Relaxed structures from a DFT study of Cr on W's site at the 1/2⟨111⟩ screw dislocation in W (Im-3m)

They can include metastable forms and reference structures, such as a clean host or a free molecule. Learned potentials proposed many of the starting structures, and made any amorphous part.

The defect in the dipole's cell (CrW692), relaxed in PBEsol with the first 510 atoms held:
693
Lattice="27.0911 -24.573 1.3645 27.0911 24.573 -1.3645 0 0 8.1959" pbc="T T T"
W 27.739 21.22 -1.048
W 14.846 12.286 -0.56
W 38.057 12.286 -0.622
W 18.725 10.058 -0.394
W 18.725 14.513 -0.394
W 34.188 14.516 -0.444
W 18.73 5.598 -0.292
W 22.596 7.825 -0.271
W 30.321 7.82 -0.297
W 26.46 10.053 -0.285
W 22.595 12.285 -0.315
W 30.324 12.285 -0.341
W 26.46 14.517 -0.285
W 22.596 16.746 -0.27
W 30.321 16.75 -0.297
W 26.457 5.587 -0.202
W 26.457 18.983 -0.201
W 30.312 21.222 -0.164
W 18.73 1.13 -0.056
W 9.648 3.382 -0.082
W 22.593 3.359 -0.137
W 26.447 1.117 -0.048
W 26.448 23.455 -0.047
W 9.663 7.834 0.073
W 18.719 -3.354 0.215
W 14.889 -1.138 0.218
W 13.558 5.616 0.33
W 13.552 10.061 0.293
W 4.501 -1.111 0.377
W 50.966 -1.122 0.412
W 36.767 14.515 0.355
W 14.84 -5.6 0.491
W 8.349 1.134 0.536
W 17.436 7.83 0.506
W 17.432 12.285 0.46
W 32.9 12.285 0.502
W 32.897 16.749 0.546
W 38.052 -10.062 0.614
W 4.494 3.365 0.618
W 21.306 10.056 0.584
W 29.036 10.053 0.603
W 25.172 12.285 0.616
W 21.306 14.514 0.584
W 29.035 14.518 0.603
W 13.577 1.143 0.677
W 17.444 3.369 0.681
W 21.307 5.595 0.679
W 29.031 5.586 0.688
W 25.172 7.822 0.658
W 25.172 16.748 0.659
W 21.307 18.976 0.68
W 29.031 18.985 0.689
W 10.966 -7.831 0.756
W 10.956 -3.378 0.835
W 25.167 3.355 0.781
W 25.166 21.217 0.783
W 21.302 1.125 0.865
W 8.365 5.604 0.854
W 7.092 -5.594 1.009
W 29.011 -3.359 1.044
W 17.446 -1.116 1.026
W 25.157 -1.118 0.955
W 25.147 -18.984 1.107
W 25.147 -5.588 1.108
W 21.292 -3.351 1.072
W 12.257 3.415 1.137
W 12.257 7.837 1.137
W 32.874 -18.973 1.198
W 21.283 -16.751 1.203
W 29.008 -16.746 1.177
W 25.144 -14.517 1.191
W 21.28 -12.286 1.248
W 29.009 -12.286 1.222
W 25.144 -10.054 1.192
W 21.283 -7.821 1.204
W 29.009 -7.825 1.177
W 49.684 -3.36 1.23
W 7.067 -1.116 1.246
W 32.879 -14.514 1.3
W 32.879 -10.059 1.301
W 17.422 -5.593 1.263
W 16.141 10.059 1.327
W 35.477 12.286 1.317
W 16.141 14.512 1.328
W 17.416 -10.056 1.35
W 13.556 -3.378 1.437
W 3.211 1.126 1.408
W 16.149 5.603 1.419
W 35.476 16.746 1.351
W 13.547 -12.287 1.528
W 36.758 -12.287 1.467
W 13.547 -7.831 1.515
W 20.017 7.828 1.501
W 23.884 10.054 1.53
W 31.611 10.053 1.461
W 20.015 12.285 1.454
W 27.748 12.285 1.518
W 23.884 14.516 1.531
W 31.611 14.518 1.461
W 20.017 16.743 1.502
W 10.935 1.141 1.594
W 7.069 3.37 1.591
W 23.882 5.591 1.617
W 27.747 7.82 1.56
W 27.747 16.75 1.561
W 23.882 18.98 1.618
W 31.605 18.983 1.552
W 40.643 -10.062 1.658
W 16.163 1.133 1.737
W 20.019 3.365 1.655
W 27.739 3.351 1.683
W 27.739 21.22 1.684
W 9.673 -5.6 1.781
W 23.876 1.121 1.778
W 27.728 -23.452 1.859
W 20.012 -1.111 1.896
W 27.729 -1.121 1.861
W 10.956 5.617 1.943
W 23.865 -21.221 1.955
W 27.721 -18.98 2.021
W 27.722 -5.591 2.021
W 23.865 -3.352 1.955
W 23.857 -16.751 2.078
W 31.587 -16.744 2.137
W 27.72 -14.516 2.108
W 23.856 -12.286 2.12
W 27.72 -10.055 2.108
W 23.857 -7.821 2.079
W 31.587 -7.828 2.138
W 19.999 -5.588 2.088
W 5.793 -3.355 2.058
W 16.145 -3.365 2.138
W 9.624 -1.138 2.056
W 38.057 12.286 2.11
W 19.993 -14.518 2.177
W 31.589 -12.286 2.185
W 19.993 -10.054 2.177
W 1.929 -1.114 2.218
W 14.85 7.834 2.201
W 14.846 12.286 2.172
W 35.463 -14.513 2.311
W 16.127 -12.286 2.321
W 35.463 -10.06 2.311
W 16.128 -7.826 2.288
W 5.783 1.13 2.329
W 52.247 1.117 2.321
W 18.725 10.058 2.338
W 18.725 14.513 2.338
W 34.188 14.516 2.288
W 14.865 3.382 2.354
W 18.73 5.598 2.44
W 30.321 7.82 2.435
W 26.46 10.053 2.447
W 22.595 12.285 2.417
W 30.324 12.285 2.391
W 26.46 14.517 2.447
W 30.321 16.75 2.435
W 39.348 -12.287 2.501
W 12.256 -10.059 2.502
W 12.257 -5.603 2.502
W 12.258 -1.144 2.499
W 26.457 5.587 2.53
W 22.596 7.825 2.461
W 22.596 16.746 2.462
W 26.457 18.983 2.531
W 9.648 3.382 2.65
W 22.593 3.359 2.595
W 30.312 21.222 2.568
W 18.73 1.13 2.676
W 26.447 1.117 2.684
W 26.448 23.455 2.685
W 22.584 -1.114 2.787
W 9.663 7.834 2.805
W 26.437 -21.217 2.856
W 8.368 -3.366 2.867
W 18.719 -3.354 2.947
W 26.438 -3.355 2.857
W 22.573 -18.986 2.95
W 30.297 -18.976 2.959
W 26.432 -16.749 2.979
W 22.568 -14.518 3.035
W 26.432 -12.285 3.023
W 22.568 -10.053 3.035
W 26.432 -7.823 2.98
W 22.573 -5.587 2.95
W 30.297 -5.596 2.959
W 14.889 -1.138 2.95
W 13.552 10.061 3.025
W 34.168 -16.743 3.132
W 30.298 -14.515 3.054
W 18.704 -12.286 3.137
W 30.298 -10.057 3.055
W 18.707 -7.823 3.093
W 4.501 -1.111 3.109
W 50.966 -1.122 3.144
W 13.558 5.616 3.062
W 36.767 14.515 3.087
W 34.172 -12.286 3.178
W 14.84 -5.6 3.223
W 17.436 7.83 3.238
W 17.432 12.285 3.192
W 32.9 12.285 3.234
W 38.052 -14.512 3.345
W 14.837 -10.058 3.283
W 38.052 -10.062 3.346
W 8.349 1.134 3.268
W 21.306 10.056 3.316
W 29.036 10.053 3.335
W 25.172 12.285 3.348
W 21.306 14.514 3.316
W 29.035 14.518 3.335
W 32.897 16.749 3.278
W 13.577 1.143 3.409
W 4.494 3.365 3.35
W 17.444 3.369 3.413
W 21.307 5.595 3.411
W 29.031 5.586 3.42
W 25.172 7.822 3.39
W 25.172 16.748 3.391
W 21.307 18.976 3.412
W 29.031 18.985 3.421
W 10.966 -7.831 3.488
W 25.167 3.355 3.513
W 25.166 21.217 3.515
W 10.956 -3.378 3.567
W 21.302 1.125 3.597
W 8.365 5.604 3.586
W 7.092 -5.594 3.741
W 25.157 -1.118 3.687
W 29.011 -21.213 3.774
W 25.147 -18.984 3.839
W 25.147 -5.588 3.84
W 21.292 -3.351 3.804
W 29.011 -3.359 3.776
W 17.446 -1.116 3.758
W 32.874 -18.973 3.93
W 21.283 -16.751 3.935
W 29.008 -16.746 3.909
W 25.144 -14.517 3.923
W 25.144 -10.054 3.924
W 21.283 -7.821 3.936
W 29.009 -7.825 3.909
W 12.257 3.415 3.869
W 12.257 7.837 3.869
W 32.879 -14.514 4.032
W 21.28 -12.286 3.98
W 29.009 -12.286 3.954
W 32.879 -10.059 4.033
W 17.422 -5.593 3.995
W 49.684 -3.36 3.962
W 7.067 -1.116 3.978
W 35.477 12.286 4.049
W 17.416 -10.056 4.082
W 3.211 1.126 4.14
W 16.141 10.059 4.059
W 16.141 14.512 4.06
W 35.476 16.746 4.083
W 36.758 -12.287 4.199
W 13.547 -7.831 4.247
W 13.556 -3.378 4.169
W 16.149 5.603 4.151
W 20.017 7.828 4.233
W 31.611 10.053 4.193
W 20.015 12.285 4.186
W 31.611 14.518 4.193
W 20.017 16.743 4.234
W 13.547 -12.287 4.26
W 10.935 1.141 4.326
W 7.069 3.37 4.323
W 23.882 5.591 4.349
W 27.747 7.82 4.292
W 23.884 10.054 4.262
W 27.748 12.285 4.25
W 23.884 14.516 4.263
W 27.747 16.75 4.293
W 31.605 18.983 4.283
W 40.643 -10.062 4.39
W 20.019 3.365 4.387
W 27.739 3.351 4.415
W 23.882 18.98 4.35
W 27.739 21.22 4.416
W 9.673 -5.6 4.513
W 16.163 1.133 4.469
W 23.876 1.121 4.51
W 27.728 -23.452 4.591
W 20.012 -1.111 4.628
W 27.729 -1.121 4.593
W 23.865 -21.221 4.687
W 23.865 -3.352 4.687
W 10.956 5.617 4.675
W 27.721 -18.98 4.753
W 23.857 -16.751 4.81
W 27.72 -14.516 4.84
W 27.72 -10.055 4.84
W 23.857 -7.821 4.811
W 19.999 -5.588 4.82
W 27.722 -5.591 4.753
W 5.793 -3.355 4.79
W 9.624 -1.138 4.788
W 38.057 12.286 4.842
W 31.587 -16.744 4.869
W 19.993 -14.518 4.909
W 23.856 -12.286 4.852
W 31.589 -12.286 4.917
W 19.993 -10.054 4.909
W 31.587 -7.828 4.87
W 16.145 -3.365 4.87
W 14.85 7.834 4.933
W 14.846 12.286 4.904
W 35.463 -14.513 5.043
W 35.463 -10.06 5.043
W 16.128 -7.827 5.02
W 1.929 -1.114 4.95
W 34.188 14.516 5.02
W 16.127 -12.286 5.053
W 5.783 1.13 5.061
W 52.247 1.117 5.053
W 14.865 3.382 5.086
W 18.725 10.058 5.07
W 22.595 12.285 5.149
W 30.324 12.285 5.123
W 18.725 14.513 5.07
W 39.348 -12.287 5.233
W 12.256 -10.059 5.234
W 12.257 -5.603 5.234
W 12.258 -1.144 5.231
W 18.73 5.598 5.172
W 22.596 7.825 5.193
W 30.321 7.82 5.167
W 26.46 10.053 5.179
W 26.46 14.517 5.179
W 22.596 16.746 5.194
W 30.321 16.75 5.167
W 22.593 3.359 5.327
W 26.457 5.587 5.262
W 26.457 18.983 5.263
W 30.312 21.222 5.3
W 18.73 1.13 5.408
W 26.447 1.117 5.416
W 9.648 3.382 5.382
W 26.448 23.455 5.417
W 22.584 -1.114 5.519
W 9.663 7.834 5.537
W 26.437 -21.217 5.588
W 8.368 -3.366 5.599
W 26.438 -3.355 5.589
W 22.573 -18.986 5.682
W 30.297 -18.976 5.691
W 26.432 -16.749 5.711
W 26.432 -7.823 5.712
W 22.573 -5.587 5.682
W 30.297 -5.596 5.691
W 18.719 -3.354 5.679
W 14.889 -1.138 5.682
W 22.568 -14.518 5.767
W 30.298 -14.515 5.786
W 26.432 -12.285 5.755
W 22.568 -10.053 5.767
W 30.298 -10.057 5.786
W 18.707 -7.823 5.825
W 4.501 -1.111 5.841
W 13.558 5.616 5.794
W 13.552 10.061 5.757
W 36.767 14.515 5.819
W 34.168 -16.743 5.864
W 18.704 -12.286 5.869
W 34.172 -12.286 5.91
W 50.966 -1.122 5.876
W 17.432 12.285 5.924
W 14.837 -10.058 6.015
W 14.84 -5.6 5.955
W 8.349 1.134 6
W 17.436 7.83 5.97
W 21.306 10.056 6.048
W 32.9 12.285 5.966
W 21.306 14.514 6.048
W 32.897 16.749 6.01
W 38.052 -14.512 6.077
W 38.052 -10.062 6.078
W 13.577 1.143 6.141
W 4.494 3.365 6.082
W 17.444 3.369 6.145
W 21.307 5.595 6.143
W 25.172 7.822 6.122
W 29.036 10.053 6.067
W 25.172 12.285 6.08
W 29.035 14.518 6.067
W 25.172 16.748 6.123
W 21.307 18.976 6.144
W 10.966 -7.831 6.22
W 25.167 3.355 6.245
W 29.031 5.586 6.152
W 29.031 18.985 6.153
W 25.166 21.217 6.247
W 10.956 -3.378 6.299
W 21.302 1.125 6.329
W 8.365 5.604 6.318
W 25.157 -1.118 6.419
W 29.011 -21.213 6.506
W 7.092 -5.594 6.473
W 21.292 -3.351 6.536
W 29.011 -3.359 6.508
W 17.446 -1.116 6.49
W 25.147 -18.984 6.571
W 29.008 -16.746 6.641
W 29.009 -7.825 6.641
W 25.147 -5.588 6.572
W 12.257 3.415 6.601
W 12.257 7.837 6.601
W 32.874 -18.973 6.662
W 21.283 -16.751 6.667
W 25.144 -14.517 6.655
W 21.28 -12.286 6.712
W 29.009 -12.286 6.686
W 25.144 -10.054 6.655
W 21.283 -7.821 6.668
W 17.422 -5.593 6.727
W 49.684 -3.36 6.693
W 7.067 -1.116 6.71
W 32.879 -14.514 6.764
W 17.416 -10.056 6.814
W 32.879 -10.059 6.765
W 16.141 10.059 6.791
W 35.477 12.286 6.781
W 16.141 14.512 6.792
W 35.476 16.746 6.815
W 36.758 -12.287 6.931
W 13.556 -3.378 6.901
W 3.211 1.126 6.872
W 16.149 5.603 6.883
W 31.611 10.053 6.925
W 20.015 12.285 6.918
W 31.611 14.518 6.926
W 13.547 -12.287 6.992
W 13.547 -7.831 6.979
W 20.017 7.828 6.965
W 27.747 7.82 7.024
W 23.884 10.054 6.994
W 27.748 12.285 6.982
W 23.884 14.516 6.995
W 20.017 16.743 6.966
W 27.747 16.75 7.025
W 31.605 18.983 7.016
W 40.643 -10.062 7.122
W 10.935 1.141 7.058
W 7.069 3.37 7.055
W 20.019 3.365 7.119
W 27.739 3.351 7.147
W 23.882 5.591 7.081
W 23.882 18.98 7.082
W 9.673 -5.6 7.245
W 16.163 1.133 7.201
W 23.876 1.121 7.242
W 27.728 -23.452 7.323
W 27.729 -1.121 7.325
W 23.865 -21.221 7.419
W 23.865 -3.352 7.419
W 20.012 -1.111 7.36
W 10.956 5.617 7.407
W 27.721 -18.98 7.485
W 23.857 -16.751 7.542
W 23.857 -7.821 7.543
W 27.722 -5.591 7.485
W 5.793 -3.355 7.522
W 9.624 -1.138 7.52
W 31.587 -16.744 7.601
W 19.993 -14.518 7.641
W 27.72 -14.516 7.572
W 23.856 -12.286 7.584
W 31.589 -12.286 7.649
W 19.993 -10.054 7.641
W 27.72 -10.055 7.572
W 31.587 -7.828 7.602
W 19.999 -5.588 7.552
W 16.145 -3.365 7.602
W 1.929 -1.114 7.682
W 14.85 7.834 7.665
W 35.463 -14.513 7.775
W 16.127 -12.286 7.785
W 35.463 -10.06 7.775
W 16.128 -7.827 7.752
W 5.783 1.13 7.793
W 52.247 1.117 7.785
W 14.865 3.382 7.819
W 39.348 -12.287 7.966
W 12.256 -10.059 7.966
W 12.257 -5.603 7.966
W 12.258 -1.144 7.963
W 26.437 -21.217 8.32
W 8.368 -3.366 8.331
W 26.438 -3.355 8.321
W 22.584 -1.114 8.251
W 22.573 -18.986 8.414
W 30.297 -18.976 8.423
W 26.432 -16.749 8.443
W 26.432 -7.823 8.444
W 22.573 -5.587 8.414
W 30.297 -5.596 8.423
W 22.568 -14.518 8.499
W 30.298 -14.515 8.518
W 26.432 -12.285 8.487
W 22.568 -10.053 8.499
W 30.298 -10.057 8.519
W 34.168 -16.743 8.596
W 18.704 -12.286 8.601
W 34.172 -12.286 8.642
W 18.707 -7.823 8.557
W 14.837 -10.058 8.748
W 38.052 -14.512 8.809
W 29.011 -21.213 9.238
W 34.189 10.054 -0.443
W 30.315 3.35 -0.163
W 44.509 5.589 -0.103
W 40.631 3.354 0.078
W 40.637 7.826 0.15
W 34.165 -3.367 0.229
W 38.055 -1.109 0.242
W 47.108 -3.365 0.289
W 43.247 -1.128 0.368
W 36.769 5.592 0.418
W 36.768 10.056 0.356
W 47.099 1.11 0.528
W 32.899 7.821 0.547
W 38.048 -5.611 0.579
W 36.77 1.137 0.707
W 32.891 3.351 0.695
W 47.088 5.588 0.722
W 41.94 -7.833 0.835
W 43.227 3.358 0.767
W 29.022 1.113 0.853
W 43.218 7.824 0.922
W 41.949 -3.372 0.987
W 32.88 -1.129 0.966
W 45.82 -5.599 1.073
Cr 39.343 1.165 1.14
W 39.348 5.597 1.136
W 39.348 10.057 1.137
W 32.876 -5.598 1.2
W 36.746 -3.372 1.287
W 45.815 -1.129 1.307
W 17.415 -14.518 1.35
W 36.755 -7.832 1.439
W 49.673 1.113 1.421
W 35.478 7.823 1.352
W 35.469 3.358 1.505
W 41.925 1.137 1.563
W 45.805 3.351 1.579
W 31.607 5.586 1.553
W 40.647 -5.612 1.695
W 31.596 1.111 1.745
W 44.526 -7.83 1.87
W 35.449 -1.127 1.904
W 41.927 5.592 1.855
W 41.928 10.056 1.918
W 31.587 -3.364 1.985
W 44.531 -3.367 2.045
W 40.64 -1.108 2.029
W 38.059 7.826 2.124
W 35.458 -5.6 2.221
W 48.391 -1.127 2.23
W 38.066 3.355 2.192
W 34.189 10.054 2.289
W 44.52 1.115 2.385
W 48.38 3.35 2.437
W 34.186 5.588 2.377
W 39.348 -7.836 2.502
W 39.349 -3.405 2.504
W 34.164 1.115 2.617
W 30.314 3.35 2.568
W 44.51 5.591 2.627
W 43.237 -5.601 2.784
W 30.304 -1.126 2.775
W 40.643 3.366 2.795
W 40.637 7.826 2.882
W 34.163 -3.368 2.96
W 47.108 -3.365 3.02
W 38.025 -1.135 2.969
W 18.706 -16.751 3.092
W 34.169 -7.829 3.134
W 43.241 -1.129 3.091
W 36.768 5.592 3.148
W 36.768 10.056 3.088
W 38.047 -5.613 3.309
W 47.097 1.11 3.258
W 32.899 7.821 3.279
W 36.713 1.136 3.438
W 32.887 3.352 3.427
W 43.232 3.361 3.497
W 47.089 5.588 3.454
W 41.941 -7.833 3.566
W 29.022 1.113 3.585
W 41.95 -3.375 3.714
W 32.877 -1.13 3.698
W 43.217 7.823 3.654
W 45.82 -5.599 3.805
W 39.357 1.142 3.814
W 32.875 -5.598 3.932
W 39.347 5.594 3.867
W 39.348 10.057 3.869
W 36.741 -3.38 4.02
W 45.816 -1.13 4.037
W 17.416 -14.517 4.082
W 35.479 7.822 4.083
W 36.755 -7.833 4.171
W 49.673 1.113 4.152
W 35.462 3.363 4.237
W 41.975 1.133 4.3
W 45.807 3.353 4.31
W 31.607 5.587 4.285
W 40.648 -5.615 4.428
W 31.596 1.111 4.478
W 44.526 -7.83 4.602
W 35.443 -1.135 4.641
W 41.927 5.593 4.588
W 31.587 -3.365 4.717
W 41.928 10.055 4.651
W 44.531 -3.368 4.776
W 40.663 -1.136 4.771
W 38.053 3.364 4.933
W 38.058 7.826 4.856
W 35.457 -5.601 4.954
W 48.39 -1.126 4.962
W 34.189 10.054 5.021
W 44.534 1.114 5.116
W 34.185 5.59 5.11
W 39.347 -7.837 5.234
W 39.348 -3.413 5.235
W 48.381 3.35 5.169
W 30.314 3.35 5.301
W 34.162 1.114 5.353
W 44.51 5.591 5.359
W 43.238 -5.602 5.515
W 30.305 -1.125 5.508
W 40.644 3.364 5.533
W 40.638 7.826 5.613
W 34.165 -3.367 5.694
W 38.034 -1.138 5.697
W 18.706 -16.751 5.824
W 47.108 -3.365 5.752
W 43.253 -1.135 5.827
W 36.768 10.055 5.819
W 34.169 -7.829 5.866
W 36.769 5.592 5.881
W 38.047 -5.614 6.042
W 47.1 1.11 5.992
W 32.899 7.821 6.01
W 36.721 1.133 6.167
W 32.889 3.352 6.16
W 43.234 3.363 6.231
W 47.089 5.588 6.186
W 41.941 -7.833 6.299
W 29.022 1.113 6.317
W 41.954 -3.379 6.45
W 32.879 -1.13 6.431
W 43.217 7.822 6.387
W 45.82 -5.599 6.537
W 39.349 5.593 6.602
W 39.348 10.057 6.601
W 32.876 -5.597 6.664
W 39.338 1.141 6.657
W 17.415 -14.518 6.814
W 36.745 -3.375 6.756
W 45.818 -1.131 6.771
W 35.479 7.823 6.816
W 36.755 -7.833 6.903
W 49.673 1.113 6.885
W 41.983 1.135 7.028
W 35.464 3.361 6.971
W 45.808 3.353 7.043
W 31.607 5.587 7.017
W 40.648 -5.613 7.16
W 31.598 1.11 7.211
W 44.526 -7.83 7.335
W 41.927 5.593 7.32
W 31.587 -3.364 7.449
W 35.454 -1.129 7.377
W 41.928 10.056 7.382
W 44.532 -3.368 7.51
W 40.671 -1.132 7.499
W 38.059 7.826 7.587
W 35.458 -5.6 7.686
W 48.391 -1.127 7.694
W 38.054 3.366 7.672
W 34.186 5.59 7.842
W 44.531 1.116 7.852
W 48.381 3.35 7.902
W 39.347 -7.836 7.966
W 39.347 -3.405 7.965
W 34.175 1.115 8.084
W 43.237 -5.601 8.248
W 30.305 -1.125 8.239
W 18.706 -16.751 8.556
W 34.169 -7.829 8.599
